Relaxed surfaces of WIr (Pmma)

Miller indices refer to the conventional cell with roughly a = 4.4 Å, b = 2.8 Å, c = 4.8 Å. A slab's termination, or an adsorbate's site, needn't be the most stable one. Unless it was free, the lattice is the bulk crystal's, which may come from another functional.

A (111) slab (14 Ir and 14 W atoms), relaxed in PBEsol:
28
Lattice="5.2267 0 0 1.4538 5.3474 0 0 0 27.6991" pbc="T T F"
Ir 4.67 5.291 7.436
W 3.818 2.473 7.485
W 0.648 0.454 7.743
Ir 1.186 3.225 7.743
W 2.358 1.507 9.484
Ir 3.12 4.173 9.472
Ir 4.974 2.147 9.764
W 5.741 4.881 9.785
W 0.944 0.486 11.602
Ir 1.665 3.168 11.58
Ir 3.557 1.144 11.906
W 4.282 3.826 11.918
Ir 5.445 2.151 13.687
W 6.164 4.801 13.69
Ir 2.101 0.119 14.012
W 2.835 2.816 14.009
Ir 3.989 1.126 15.794
W 4.718 3.792 15.781
W 1.375 1.784 16.097
Ir 2.108 4.45 16.119
Ir 2.571 0.123 17.935
W 3.259 2.736 17.914
W 5.187 0.764 18.215
Ir 5.88 3.444 18.227
W 1.671 1.816 19.956
Ir 2.587 4.392 19.956
W 5.181 5.144 20.214
Ir 4.329 2.326 20.263

A (001) slab (6 Ir and 6 W atoms), relaxed in PBEsol:
12
Lattice="2.7566 0 0 0 4.4407 0 0 0 27.4665" pbc="T T F"
Ir 1.378 3.331 7.461
W 0 1.11 8.102
W 0 3.331 9.752
Ir 1.378 1.11 10.465
Ir 1.378 3.331 12.167
W 0 1.11 12.911
W 0 3.331 14.555
Ir 1.378 1.11 15.299
Ir 1.378 3.331 17.002
W 0 1.11 17.715
W 0 3.331 19.364
Ir 1.378 1.11 20.005

A (100) slab (8 Ir and 8 W atoms), relaxed in PBEsol:
16
Lattice="2.7566 0 0 0 4.8072 0 0 0 30.2823" pbc="T T F"
Ir 1.378 3.253 7.419
W 0 0.81 7.482
Ir 1.378 1.542 9.593
W 0 3.97 9.551
W 0 0.823 11.846
Ir 1.378 3.249 11.795
Ir 1.378 1.56 14.037
W 0 3.974 14.015
Ir 1.378 3.247 16.245
W 0 0.833 16.268
W 0 3.984 18.436
Ir 1.378 1.558 18.487
W 0 0.838 20.732
Ir 1.378 3.265 20.689
W 0 3.997 22.801
Ir 1.378 1.554 22.863

A (011) slab (14 Ir and 14 W atoms), relaxed in PBEsol:
28
Lattice="4.4407 0 0 0 5.5415 0 0 0 29.9311" pbc="T T F"
W 3.331 0.594 7.533
Ir 3.331 3.391 7.493
Ir 1.11 4.97 8.165
W 1.11 2.164 8.258
Ir 3.331 1.991 9.785
W 3.331 4.818 9.763
W 1.11 0.686 10.578
Ir 1.11 3.475 10.589
Ir 3.331 0.665 12.157
W 3.331 3.44 12.188
Ir 1.11 2.135 12.989
W 1.11 4.899 12.998
W 3.331 2.086 14.556
Ir 3.331 4.834 14.553
Ir 1.11 0.764 15.378
W 1.11 3.512 15.375
W 3.331 0.699 16.933
Ir 3.331 3.463 16.942
W 1.11 2.158 17.744
Ir 1.11 4.933 17.774
Ir 3.331 2.123 19.342
W 3.331 4.912 19.353
Ir 1.11 3.608 20.146
W 1.11 0.78 20.168
W 3.331 3.434 21.673
Ir 3.331 0.628 21.766
Ir 1.11 2.207 22.438
W 1.11 5.004 22.398

A (311) slab (18 Ir and 18 W atoms), relaxed in PBEsol:
36
Lattice="5.5415 0 0 1.4278 8.4371 0 0 0 25.004" pbc="T T F"
Ir 4.95 0.087 7.531
W 2.099 0.068 7.577
Ir 6.256 4.612 7.696
W 3.508 4.49 7.779
W 0.61 2.149 8.566
Ir 3.463 2.088 8.61
Ir 4.782 6.615 8.716
W 2.045 6.617 8.815
Ir 2.143 4.131 9.91
W 4.896 4.141 9.917
Ir 2.032 0.258 10.044
W 4.835 0.215 10.12
W 3.517 6.19 11.138
Ir 6.29 6.165 11.147
Ir 0.673 2.251 11.319
W 3.452 2.261 11.347
W 2.135 8.197 12.401
Ir 4.924 8.208 12.394
W 2.092 4.307 12.603
Ir 4.844 4.295 12.61
Ir 2.126 1.816 13.685
W 4.889 1.805 13.657
Ir 3.479 6.339 13.857
W 6.251 6.314 13.866
W 3.506 3.852 14.884
Ir 0.767 3.809 14.96
Ir 2.084 8.373 15.094
W 4.873 8.363 15.087
W 2.182 5.887 16.189
Ir 4.987 5.888 16.288
W 2.189 1.918 16.438
Ir 4.877 1.979 16.394
W 6.26 8.014 17.225
Ir 3.512 7.892 17.308
W 0.7 3.999 17.427
Ir 3.39 3.98 17.473

A (112) slab (14 Ir and 14 W atoms), relaxed in PBEsol:
28
Lattice="5.2267 0 0 -2.319 6.7119 0 0 0 26.1376" pbc="T T F"
Ir 3.242 1.138 7.484
W 0.634 1.382 8.003
W 3.81 3.436 8.323
Ir 1.203 3.941 8.78
Ir -0.643 5.968 9.01
W 1.969 6.52 9.503
W 2.382 1.808 9.907
Ir -0.243 2.325 10.371
Ir 3.137 4.36 10.725
W 0.538 4.883 11.22
W 0.944 0.158 11.554
Ir 3.567 0.696 12.058
Ir 1.678 2.724 12.397
W -0.93 3.266 12.916
W 2.383 5.255 13.222
Ir -0.224 5.797 13.74
Ir 0.206 1.112 14.079
W 2.829 1.65 14.584
W 0.916 3.638 14.917
Ir 3.543 4.16 15.413
Ir 1.696 6.196 15.767
W 1.391 0 16.23
W -0.515 2.001 16.634
Ir 2.097 2.553 17.127
Ir 0.251 4.579 17.358
W 2.871 5.085 17.814
W 3.139 0.426 18.134
Ir 0.531 0.671 18.653

A (101) slab (10 Ir and 10 W atoms), relaxed in PBEsol:
20
Lattice="2.7566 0 0 0 6.5444 0 0 0 30.5439" pbc="T T F"
W 0 6.442 7.607
Ir 1.378 1.912 8.574
Ir 1.378 4.664 8.948
W 0 0.117 10.121
W 0 2.904 10.67
Ir 1.378 4.92 11.77
Ir 1.378 1.128 12.241
W 0 3.148 13.391
W 0 5.891 13.903
Ir 1.378 1.38 15.029
Ir 1.378 4.128 15.515
W 0 6.162 16.641
W 0 2.36 17.153
Ir 1.378 4.381 18.303
Ir 1.378 0.589 18.774
W 0 2.604 19.873
W 0 5.392 20.423
Ir 1.378 0.844 21.596
Ir 1.378 3.596 21.97
W 0 5.61 22.937

A (211) slab (14 Ir and 14 W atoms), relaxed in PBEsol:
28
Lattice="5.5415 0 0 -2.7425 6.5263 0 0 0 25.5685" pbc="T T F"
Ir 5.01 0.783 7.526
W 2.14 0.738 7.592
W -2.128 5.155 8.507
Ir 0.699 5.253 8.506
W 0.618 2.631 8.946
Ir 3.476 2.549 8.968
W 4.854 0.428 10.075
Ir 2.01 0.483 10.051
W -0.657 4.343 10.638
Ir 2.137 4.31 10.637
Ir 0.664 2.207 11.661
W 3.451 2.205 11.682
Ir 0.748 6.079 12.241
W -2.034 6.065 12.264
Ir -0.692 3.952 13.327
W 2.091 3.966 13.304
Ir 2.135 1.298 13.908
W 4.89 1.3 13.886
Ir -2.08 5.721 14.931
W 0.713 5.688 14.931
Ir 0.789 3.022 15.518
W 3.486 3.077 15.493
W 2.181 0.874 16.622
Ir 4.865 0.956 16.601
Ir -0.642 4.779 17.062
W 2.184 4.876 17.062
Ir 3.331 2.722 18.042
W 0.659 2.766 17.976

A (302) slab (18 Ir and 18 W atoms), relaxed in PBEsol:
36
Lattice="2.7566 0 0 0 16.937 0 0 0 26.3229" pbc="T T F"
W 0 0.151 7.609
Ir 1.378 12.357 7.757
Ir 1.378 15.092 8.599
W 0 6.484 8.841
Ir 1.378 1.917 8.969
W 0 10.493 8.956
Ir 1.378 4.505 9.845
W 0 13.001 9.865
Ir 1.378 8.38 10.02
W 0 16.795 10.119
W 0 2.485 11.237
Ir 1.378 10.946 11.152
W 0 6.279 11.358
Ir 1.378 14.758 11.405
Ir 1.378 0.437 12.41
W 0 8.891 12.398
Ir 1.378 4.245 12.679
W 0 12.734 12.677
Ir 1.378 6.834 13.644
W 0 15.282 13.646
W 0 2.188 13.925
Ir 1.378 10.642 13.913
Ir 1.378 13.258 14.917
W 0 4.8 14.965
W 0 8.594 15.086
Ir 1.378 0.133 15.171
W 0 11.221 16.204
Ir 1.378 2.699 16.303
Ir 1.378 6.574 16.478
W 0 15.015 16.458
W 0 0.586 17.367
Ir 1.378 9.162 17.354
W 0 4.595 17.481
Ir 1.378 12.924 17.724
Ir 1.378 15.659 18.566
W 0 10.928 18.714

A (201) slab (14 Ir and 14 W atoms), relaxed in PBEsol:
28
Lattice="2.7566 0 0 0 10.5904 0 0 0 28.1392" pbc="T T F"
Ir 1.378 10.522 7.514
W 0 4.593 7.874
W 0 8.517 8.47
Ir 1.378 2.521 8.647
Ir 1.378 6.309 9.295
W 0 0.31 9.687
W 0 4.051 10.363
Ir 1.378 8.718 10.709
Ir 1.378 1.876 11.418
W 0 6.516 11.711
W 0 10.315 12.424
Ir 1.378 4.352 12.697
Ir 1.378 8.104 13.404
W 0 2.161 13.739
W 0 5.927 14.4
Ir 1.378 10.575 14.735
Ir 1.378 3.736 15.442
W 0 8.364 15.715
W 0 1.573 16.428
Ir 1.378 6.212 16.721
Ir 1.378 9.96 17.43
W 0 4.037 17.776
W 0 7.778 18.452
Ir 1.378 1.779 18.844
Ir 1.378 5.567 19.492
W 0 10.162 19.669
W 0 3.495 20.265
Ir 1.378 8.157 20.625

A (301) slab (16 Ir and 16 W atoms), relaxed in PBEsol:
32
Lattice="2.7566 0 0 0 15.0898 0 0 0 25.8381" pbc="T T F"
W 0 0.323 7.564
Ir 1.378 6.258 7.958
Ir 1.378 13.243 8.156
W 0 4.171 8.665
W 0 10.975 8.891
Ir 1.378 1.864 9.194
Ir 1.378 8.762 9.448
W 0 14.605 9.978
W 0 6.414 10.167
Ir 1.378 12.288 10.732
Ir 1.378 4.083 10.905
W 0 9.983 11.362
W 0 1.78 11.64
Ir 1.378 7.706 12.118
Ir 1.378 14.576 12.326
W 0 5.445 12.789
W 0 12.258 13.049
Ir 1.378 3.127 13.512
Ir 1.378 9.997 13.72
W 0 0.834 14.198
W 0 7.721 14.476
Ir 1.378 13.62 14.933
Ir 1.378 5.416 15.106
W 0 11.289 15.671
W 0 3.098 15.86
Ir 1.378 8.942 16.391
Ir 1.378 0.75 16.644
W 0 6.729 16.947
W 0 13.532 17.173
Ir 1.378 4.461 17.682
Ir 1.378 11.446 17.88
W 0 2.29 18.274

A (110) slab (14 Ir and 14 W atoms), relaxed in PBEsol:
28
Lattice="4.8072 0 0 0 5.2267 0 0 0 29.9631" pbc="T T F"
Ir 3.228 2.087 7.504
W 4.002 4.698 7.575
Ir 1.501 0.138 8.469
W 0.885 2.745 8.552
W 3.968 0.982 9.724
Ir 3.236 3.595 9.73
Ir 1.565 1.682 10.874
W 0.814 4.293 10.862
W 3.982 2.392 12.09
Ir 3.246 5.012 12.061
W 0.834 0.513 13.223
Ir 1.559 3.125 13.217
Ir 3.248 1.241 14.4
W 3.981 3.855 14.403
W 0.826 1.96 15.56
Ir 1.559 4.574 15.563
W 3.973 0.076 16.74
Ir 3.248 2.69 16.746
Ir 1.561 0.803 17.902
W 0.825 3.423 17.874
W 3.993 1.522 19.101
Ir 3.242 4.133 19.089
Ir 1.571 2.22 20.234
W 0.839 4.834 20.24
W 3.922 3.071 21.411
Ir 3.307 0.451 21.494
W 0.806 1.118 22.388
Ir 1.579 3.728 22.459
